Relaxed surfaces of NiV4B4 (Immm)

Miller indices refer to the conventional cell with roughly a = 3.0 Å, b = 18.5 Å, c = 3.0 Å. A slab's termination, or an adsorbate's site, needn't be the most stable one. Unless it was free, the lattice is the bulk crystal's, which may come from another functional.

A (010) slab (8 B, 2 Ni and 8 V atoms, net moment 1 μB), relaxed in r2SCAN with the first 8 atoms held:
18
Lattice="2.9508 0 0 0 3.0409 0 0 0 31.5632" pbc="T T F"
V 1.475 0 12.722
B 0 1.52 13.397
B 1.475 1.52 14.385
V 0 0 15.058
Ni 1.475 1.52 16.505
V 0 0 17.951
B 1.475 1.52 18.624
B 0 1.52 19.613
Ni 0 0 7.336
V 1.475 1.52 8.693
B 0 0 9.421
B 1.475 0 10.382
V 0 1.52 11.057
V 1.475 0 20.284
V 0 1.52 21.952
B 1.475 0 22.633
B 0 0 23.621
V 1.475 1.52 24.247

A (121) slab (40 B, 10 Ni and 40 V atoms), relaxed in r2SCAN:
90
Lattice="4.2373 0 0 -0.1274 18.9296 0 0 0 23.7644" pbc="T T F"
B 0.192 5.525 7.327
B 0.128 14.99 7.327
B 1.292 1.449 7.458
V 2.273 6.096 7.486
B 1.229 10.914 7.458
V 2.209 15.561 7.486
V 3.377 2.041 7.631
V 3.314 11.505 7.631
Ni 0.177 7.532 7.915
Ni 0.113 16.997 7.915
V 1.288 3.641 7.999
B 3.396 4.284 7.968
V 1.225 13.106 7.999
B 3.333 13.749 7.968
B 0.24 0.21 8.079
V 2.285 9.049 8.09
B 0.176 9.675 8.079
V 2.221 18.513 8.09
B 2.377 5.017 9.354
B 2.313 14.482 9.354
B 3.472 0.903 9.478
V 0.25 5.652 9.511
B 3.409 10.368 9.478
V 0.186 15.116 9.511
V 1.346 1.565 9.647
V 1.283 11.03 9.647
Ni 2.381 7.103 9.757
Ni 2.318 16.568 9.757
V 3.465 3.176 9.992
V 3.401 12.641 9.992
V 0.258 8.528 10.108
V 0.195 17.992 10.108
B 1.351 3.827 10.176
B 1.287 13.292 10.176
B 2.378 9.168 10.281
B 2.314 18.633 10.281
B 0.316 4.558 11.42
B 0.252 14.023 11.42
B 1.413 0.422 11.543
B 1.349 9.887 11.543
V 2.432 5.224 11.581
V 2.369 14.689 11.581
V 3.526 1.083 11.693
V 3.462 10.547 11.693
Ni 0.318 6.622 11.882
Ni 0.255 16.087 11.882
V 1.412 2.696 12.072
V 1.349 12.161 12.072
B 3.525 3.357 12.221
V 2.442 8.02 12.183
B 3.461 12.822 12.221
V 2.378 17.485 12.183
B 0.321 8.686 12.344
B 0.258 18.15 12.344
B 2.497 4.075 13.484
B 2.433 13.54 13.484
B 3.524 9.416 13.589
B 3.46 18.881 13.589
V 0.379 4.716 13.656
V 0.315 14.181 13.656
V 1.473 0.603 13.773
V 1.409 10.068 13.773
Ni 2.493 6.141 14.008
Ni 2.429 15.606 14.008
V 3.592 2.214 14.117
V 3.528 11.678 14.117
B 1.466 2.876 14.287
V 0.387 7.592 14.253
B 1.402 12.341 14.287
V 0.324 17.057 14.253
B 2.497 8.227 14.41
B 2.433 17.692 14.41
B 0.461 3.569 15.685
V 2.59 4.195 15.674
B 0.397 13.034 15.685
V 2.526 13.66 15.674
V 3.65 0.138 15.765
Ni 0.46 5.712 15.849
B 1.478 8.96 15.797
V 3.586 9.603 15.765
Ni 0.396 15.177 15.849
B 1.414 18.424 15.797
V 1.561 1.738 16.134
V 1.497 11.203 16.134
B 3.646 2.33 16.306
V 2.602 7.148 16.278
B 3.582 11.795 16.306
V 2.538 16.612 16.278
B 0.445 7.719 16.437
B 0.382 17.183 16.437

A (101) slab (40 B, 10 Ni and 40 V atoms), relaxed in r2SCAN:
90
Lattice="4.2373 0 0 0 18.4497 0 0 0 25.1484" pbc="T T F"
V 2.074 1.461 7.38
B 4.234 2.064 7.357
B 4.234 16.386 7.357
V 2.074 16.988 7.38
Ni 4.214 0 7.46
B 3.198 3.12 8.249
B 3.198 15.33 8.249
B 1.095 5.999 8.34
B 1.095 12.45 8.34
V 1.092 3.737 8.418
V 3.178 5.383 8.38
V 3.178 13.067 8.38
V 1.092 14.712 8.418
B 0.044 7.074 9.212
B 0.044 11.376 9.212
Ni 2.213 0 9.376
B 2.183 2.103 9.445
V 2.153 7.68 9.366
V 2.153 10.77 9.366
B 2.183 16.347 9.445
V 0.057 1.442 9.469
Ni 0.037 9.225 9.515
V 0.057 17.008 9.469
B 3.273 6.087 10.425
B 3.273 12.363 10.425
B 1.153 3.087 10.502
V 3.269 3.76 10.46
V 1.148 5.407 10.453
V 1.148 13.043 10.453
V 3.269 14.69 10.46
B 1.153 15.362 10.502
V 0.118 7.742 11.424
Ni 2.197 9.225 11.44
V 0.118 10.707 11.424
B 2.243 7.084 11.467
B 2.243 11.366 11.467
V 2.224 1.426 11.572
B 0.117 2.11 11.565
B 0.117 16.339 11.565
V 2.224 17.024 11.572
Ni 0.071 0 11.711
B 1.222 6.115 12.547
B 1.222 12.335 12.547
B 3.334 3.11 12.601
V 1.222 3.786 12.595
V 3.334 5.439 12.553
V 3.334 13.011 12.553
V 1.222 14.664 12.595
B 3.334 15.34 12.601
Ni 0.247 9.225 13.438
B 0.202 7.114 13.583
V 2.332 7.799 13.576
V 2.332 10.65 13.576
B 0.202 11.335 13.583
Ni 2.359 0 13.708
V 0.2 1.483 13.724
B 2.313 2.141 13.681
B 2.313 16.309 13.681
V 0.2 16.967 13.724
B 3.403 6.137 14.646
B 3.403 12.312 14.646
B 1.283 3.138 14.723
V 3.408 3.818 14.695
V 1.287 5.465 14.688
V 1.287 12.985 14.688
V 3.408 14.632 14.695
B 1.283 15.312 14.723
Ni 0.282 0 15.633
B 2.373 7.122 15.703
V 0.262 7.783 15.679
V 0.262 10.667 15.679
B 2.373 11.328 15.703
V 2.403 1.545 15.782
Ni 2.343 9.225 15.772
V 2.403 16.905 15.782
B 0.274 2.151 15.937
B 0.274 16.299 15.937
V 3.464 5.487 16.73
V 3.464 12.962 16.73
B 3.461 3.226 16.808
V 1.378 3.842 16.768
V 1.378 14.608 16.768
B 3.461 15.224 16.808
B 1.358 6.105 16.899
B 1.358 12.345 16.899
Ni 0.342 9.225 17.688
B 0.322 7.161 17.791
V 2.482 7.764 17.768
V 2.482 10.686 17.768
B 0.322 11.289 17.791

A (141) slab (48 B, 12 Ni and 48 V atoms), relaxed in r2SCAN:
108
Lattice="4.2373 0 0 -0.2548 20.3013 0 0 0 26.1072" pbc="T T F"
Ni 0.085 7.487 7.575
B 3.346 0.684 7.679
B 1.107 10.879 7.678
V 2.161 8.916 7.946
V 1.192 1.225 7.984
B 0.047 9.568 8.037
V 3.187 11.416 7.981
V -0.102 19.049 7.985
B 2.049 19.695 8.122
B 2.261 4.701 8.346
B 0.015 14.867 8.383
V 3.335 2.739 8.645
V 2.079 15.436 8.611
B 1.2 3.382 8.735
V 0.085 5.276 8.707
V 1.088 12.905 8.655
B 3.201 13.548 8.764
Ni 2.22 6.648 8.944
Ni -0.024 16.722 9.289
B 3.283 9.919 9.549
B 1.039 20.055 9.569
V 2.124 18.124 9.707
V 0.125 7.973 9.778
V 1.159 10.527 9.849
V 3.41 0.371 9.861
B 2.247 8.569 10.069
B 0.004 18.702 10.095
B 2.187 13.975 10.246
B 0.189 3.797 10.26
V 1.277 1.879 10.508
V 2.294 4.423 10.504
V 3.269 12.036 10.512
V 0.067 14.56 10.572
B 3.398 2.479 10.815
B 1.155 12.633 10.818
Ni 2.211 15.951 10.995
Ni 0.178 5.684 11.22
B 1.218 9.006 11.457
B 3.206 19.146 11.455
V 2.31 7.058 11.657
V 3.336 9.62 11.746
V 0.072 17.185 11.737
V 1.09 19.764 11.751
B 0.193 7.652 12.003
B 2.183 17.814 11.985
B 2.37 2.929 12.178
B 0.126 13.08 12.203
V 3.466 0.978 12.447
V 1.22 11.133 12.448
V 2.241 13.708 12.444
V 0.257 3.529 12.5
B 1.344 1.584 12.731
B 3.339 11.744 12.74
Ni 2.392 4.901 12.926
Ni 0.11 14.948 13.181
B 3.399 8.105 13.368
B 1.157 18.265 13.377
V 2.244 16.321 13.608
V 0.259 6.141 13.663
V 1.28 8.716 13.659
V 3.272 18.871 13.66
B 2.374 6.769 13.905
B 0.131 16.92 13.929
B 0.318 2.035 14.123
B 2.308 12.197 14.105
V 1.411 0.085 14.356
V 2.429 2.664 14.37
V 3.402 10.229 14.362
V 0.191 12.792 14.451
B 3.532 0.703 14.653
B 1.283 10.843 14.65
Ni 2.323 14.165 14.887
Ni 0.289 3.899 15.113
B 1.346 7.216 15.289
B 3.34 17.37 15.292
V 2.434 5.289 15.536
V 3.469 7.813 15.596
V 0.207 15.426 15.604
V 1.224 17.97 15.599
B 2.312 16.052 15.848
B 0.314 5.875 15.862
B 2.497 1.147 16.012
B 0.254 11.28 16.038
V 3.328 19.479 16.247
V 1.342 9.322 16.259
V 2.375 11.876 16.329
V 0.377 1.726 16.401
B 1.208 20.096 16.539
B 3.455 9.93 16.559
Ni 2.525 3.127 16.819
Ni 0.28 13.202 17.164
B 3.537 6.301 17.344
V 2.416 14.573 17.401
B 1.302 16.468 17.373
V 0.422 4.413 17.496
V 1.413 6.944 17.452
V 3.403 17.111 17.463
B 2.486 4.982 17.725
B 0.24 15.148 17.761
B 0.452 0.155 17.986
V 2.604 0.801 18.122
V 3.551 8.433 18.126
B 2.454 10.282 18.07
V 1.309 18.625 18.123
V 0.34 10.933 18.162
B 1.394 8.97 18.429
B 3.393 19.166 18.429
Ni 2.416 12.362 18.532
